Relaxed structures: Pnnm RuAs2(101) on Fm-3m BaO(100)

2 cells of RuAs2(101) on 5 of BaO(100), with [11-1] along [01-3]; the film is strained by −0.4% and −0.5% in the plane and +0.1% along its normal. The learned potential PET-MAD placed the film on the substrate, for up to three pairs of terminations. DFT then relaxed up to 6 Å on each side of the interface, with the rest of the substrate held and the rest of the film rigid, and the same atoms of each slab alone.

The interface (72 As, 35 Ba, 35 O and 36 Ru atoms), relaxed in r2SCAN+rVV10:
178
Lattice="3.9007 7.8013 0 -7.8013 3.9007 0 0 0 56" pbc="T T F"
Ba -3.901 3.9 7.457
Ba 0 3.9 7.457
Ba -3.901 7.8 7.457
Ba -0.001 7.8 7.457
Ba 3.9 7.8 7.457
O -1.955 1.942 7.595
O -5.856 5.843 7.595
O -1.955 5.843 7.595
O 1.946 5.843 7.595
O -1.955 9.743 7.595
O -0.007 0.004 10.128
O -3.908 3.905 10.128
O -0.007 3.905 10.128
O -3.908 7.806 10.128
O -0.007 7.806 10.128
Ba -1.947 1.954 10.186
Ba -5.848 5.855 10.186
Ba -1.947 5.855 10.186
Ba 1.953 5.855 10.186
Ba -1.947 9.755 10.186
Ba 0 0 12.966
O -1.95 1.95 12.966
Ba -3.901 3.901 12.966
Ba 0 3.901 12.966
O -5.851 5.851 12.966
O -1.95 5.851 12.966
O 1.95 5.851 12.966
Ba -3.901 7.801 12.966
Ba 0 7.801 12.966
O -1.95 9.752 12.966
O 0 0 15.725
Ba -1.95 1.95 15.725
O -3.901 3.901 15.725
O 0 3.901 15.725
Ba -5.851 5.851 15.725
Ba -1.95 5.851 15.725
Ba 1.95 5.851 15.725
O -3.901 7.801 15.725
O 0 7.801 15.725
Ba -1.95 9.752 15.725
Ba 0 0 18.483
O -1.95 1.95 18.483
Ba -3.901 3.901 18.483
Ba 0 3.901 18.483
O -5.851 5.851 18.483
O -1.95 5.851 18.483
O 1.95 5.851 18.483
Ba -3.901 7.801 18.483
Ba 0 7.801 18.483
O -1.95 9.752 18.483
O 0.037 0.076 21.231
Ba -1.97 2.006 21.205
Ba 1.935 5.802 21.21
O -0.036 7.726 21.236
Ba -1.959 9.758 21.194
O -0.011 3.899 21.319
O -3.932 4.006 21.261
Ba -1.984 5.833 21.298
Ba -5.832 5.868 21.267
O -3.891 7.704 21.317
O -1.932 1.97 23.73
O 1.95 5.867 23.73
O -1.91 9.706 23.677
Ba 0.06 7.801 23.916
Ba 3.793 7.836 23.9
Ba -0.027 3.876 24.24
Ba -3.864 8.078 24.236
Ba -3.971 3.651 24.281
O -2.048 5.703 24.588
O -5.796 6.004 24.65
As -2.071 5.739 26.495
As -5.537 5.984 26.525
As 3.736 7.573 27.006
As 0.361 8.001 27.021
Ru -1.671 1.634 27.336
Ru -5.628 3.663 27.334
Ru 0.266 5.654 27.326
Ru -3.639 7.491 27.263
As 0.188 3.197 27.534
As -3.185 3.565 27.476
As 2.665 5.458 27.641
As -1.78 9.058 27.584
As -6.489 4.24 29.446
As -0.675 6.138 29.425
As -4.028 6.545 29.38
As 1.82 8.495 29.471
Ru -0.167 2.217 29.842
Ru -4.044 4.163 29.815
Ru 1.785 6.085 29.878
Ru -2.121 8.06 29.869
As 1.707 3.699 30.288
As -1.666 4.067 30.283
As -0.246 9.566 30.305
As -3.611 9.943 30.319
As -0.721 1.151 32.018
As -5.14 4.672 32.019
As 0.711 6.622 32.019
As -2.671 7.002 32.018
Ru 1.18 2.655 32.469
Ru -2.72 4.605 32.469
Ru 3.131 6.555 32.469
Ru -0.77 8.506 32.469
As -2.771 2.206 32.919
As -0.296 4.551 32.917
As -4.721 8.057 32.919
As -2.247 10.402 32.917
As 0.643 1.606 34.642
As -3.777 5.126 34.643
As 2.074 7.076 34.643
As -1.307 7.457 34.642
Ru -1.356 5.059 35.093
Ru -5.258 7.01 35.093
Ru 0.593 8.961 35.093
Ru -3.306 10.91 35.093
As -1.407 2.66 35.543
As -4.784 3.055 35.541
As 1.067 5.006 35.541
As -3.357 8.511 35.543
As -2.413 5.581 37.267
As -5.795 5.961 37.266
As 3.438 7.531 37.267
As 0.056 7.911 37.266
Ru -1.944 1.614 37.717
Ru -5.844 3.564 37.717
Ru 0.007 5.514 37.717
Ru -3.894 7.465 37.717
As -0.044 3.115 38.167
As -3.42 3.51 38.166
As 2.431 5.46 38.166
As -1.994 8.966 38.167
As -6.901 4.085 39.891
As -1.05 6.035 39.891
As -4.432 6.415 39.89
As 1.42 8.366 39.89
Ru -0.581 2.068 40.341
Ru -4.48 4.018 40.341
Ru 1.371 5.968 40.341
Ru -2.531 7.919 40.341
As 1.32 3.569 40.791
As -2.057 3.964 40.79
As -0.63 9.42 40.791
As -4.007 9.815 40.79
As -1.118 1.019 42.514
As -5.538 4.539 42.515
As 0.313 6.49 42.515
As -3.068 6.87 42.514
Ru 0.783 2.523 42.965
Ru -3.117 4.473 42.965
Ru 2.734 6.423 42.965
Ru -1.167 8.374 42.965
As -3.168 2.073 43.415
As -0.693 4.419 43.414
As -5.118 7.924 43.415
As -2.644 10.27 43.414
As 0.29 1.475 45.158
As -4.139 5.016 45.159
As 1.712 6.967 45.159
As -1.66 7.326 45.158
Ru -1.746 4.941 45.563
Ru -5.641 6.871 45.563
Ru 0.21 8.821 45.563
Ru -3.696 10.792 45.563
As -1.787 2.539 45.995
As -5.162 2.921 45.998
As 0.689 4.872 45.998
As -3.737 8.389 45.995
As -2.705 5.496 47.974
As -6.076 5.851 47.967
As 3.146 7.447 47.974
As -0.225 7.801 47.967
Ru -2.286 1.57 48.082
Ru -6.141 3.395 48.085
Ru -0.29 5.345 48.085
Ru -4.236 7.421 48.082
As -0.419 3.015 48.567
As -3.785 3.358 48.573
As 2.066 5.308 48.573
As -2.369 8.866 48.567

The strained slab of Pnnm RuAs2(101) alone (72 As and 36 Ru atoms), relaxed in r2SCAN+rVV10:
108
Lattice="3.9007 7.8013 0 -7.8013 3.9007 0 0 0 35.84" pbc="T T F"
As -2.1 5.716 7.082
As -5.462 6.05 7.08
As 3.752 7.666 7.082
As 0.389 8 7.079
Ru -1.644 1.65 7.529
Ru -5.586 3.725 7.529
Ru 0.265 5.675 7.529
Ru -3.595 7.501 7.529
As 0.205 3.222 7.752
As -3.163 3.576 7.753
As 2.688 5.527 7.753
As -1.745 9.073 7.752
As -6.555 4.205 9.632
As -0.704 6.155 9.632
As -4.082 6.535 9.631
As 1.769 8.486 9.631
Ru -0.217 2.208 10.057
Ru -4.109 4.135 10.056
Ru 1.742 6.085 10.057
Ru -2.167 8.059 10.057
As 1.661 3.697 10.493
As -1.713 4.07 10.494
As -0.289 9.548 10.493
As -3.664 9.921 10.494
As -0.755 1.145 12.223
As -5.175 4.665 12.224
As 0.676 6.616 12.224
As -2.706 6.996 12.223
Ru 1.145 2.649 12.674
Ru -2.755 4.599 12.674
Ru 3.096 6.549 12.674
Ru -0.805 8.5 12.674
As -2.805 2.2 13.124
As -0.331 4.545 13.123
As -4.756 8.05 13.124
As -2.281 10.396 13.123
As 0.608 1.599 14.847
As -3.812 5.12 14.848
As 2.039 7.07 14.848
As -1.342 7.451 14.847
Ru -1.391 5.053 15.298
Ru -5.293 7.004 15.298
Ru 0.558 8.954 15.298
Ru -3.341 10.904 15.298
As -1.442 2.654 15.748
As -4.819 3.049 15.747
As 1.032 4.999 15.747
As -3.392 8.505 15.748
As -2.448 5.574 17.472
As -5.83 5.955 17.471
As 3.403 7.525 17.472
As 0.021 7.905 17.471
Ru -1.979 1.608 17.922
Ru -5.878 3.558 17.922
Ru -0.027 5.508 17.922
Ru -3.929 7.459 17.922
As -0.078 3.108 18.372
As -3.455 3.504 18.371
As 2.396 5.454 18.371
As -2.029 8.96 18.372
As -6.936 4.079 20.096
As -1.085 6.029 20.096
As -4.466 6.409 20.095
As 1.385 8.36 20.095
Ru -0.616 2.062 20.546
Ru -4.515 4.012 20.547
Ru 1.336 5.962 20.547
Ru -2.566 7.913 20.546
As 1.285 3.563 20.996
As -2.092 3.958 20.995
As -0.665 9.414 20.996
As -4.042 9.809 20.995
As -1.153 1.013 22.719
As -5.572 4.533 22.72
As 0.279 6.484 22.72
As -3.103 6.864 22.719
Ru 0.748 2.517 23.17
Ru -3.152 4.466 23.171
Ru 2.699 6.417 23.171
Ru -1.202 8.368 23.17
As -3.203 2.067 23.62
As -0.728 4.412 23.619
As -5.153 7.918 23.62
As -2.679 10.264 23.619
As 0.256 1.469 25.363
As -4.174 5.01 25.364
As 1.677 6.961 25.364
As -1.695 7.32 25.363
Ru -1.781 4.935 25.768
Ru -5.675 6.865 25.768
Ru 0.176 8.815 25.768
Ru -3.731 10.786 25.768
As -1.822 2.532 26.2
As -5.197 2.915 26.203
As 0.654 4.866 26.203
As -3.772 8.383 26.2
As -2.74 5.49 28.179
As -6.111 5.844 28.172
As 3.111 7.441 28.179
As -0.26 7.795 28.172
Ru -2.321 1.564 28.287
Ru -6.176 3.389 28.29
Ru -0.325 5.339 28.29
Ru -4.271 7.415 28.287
As -0.454 3.009 28.773
As -3.82 3.352 28.778
As 2.031 5.302 28.778
As -2.404 8.86 28.773
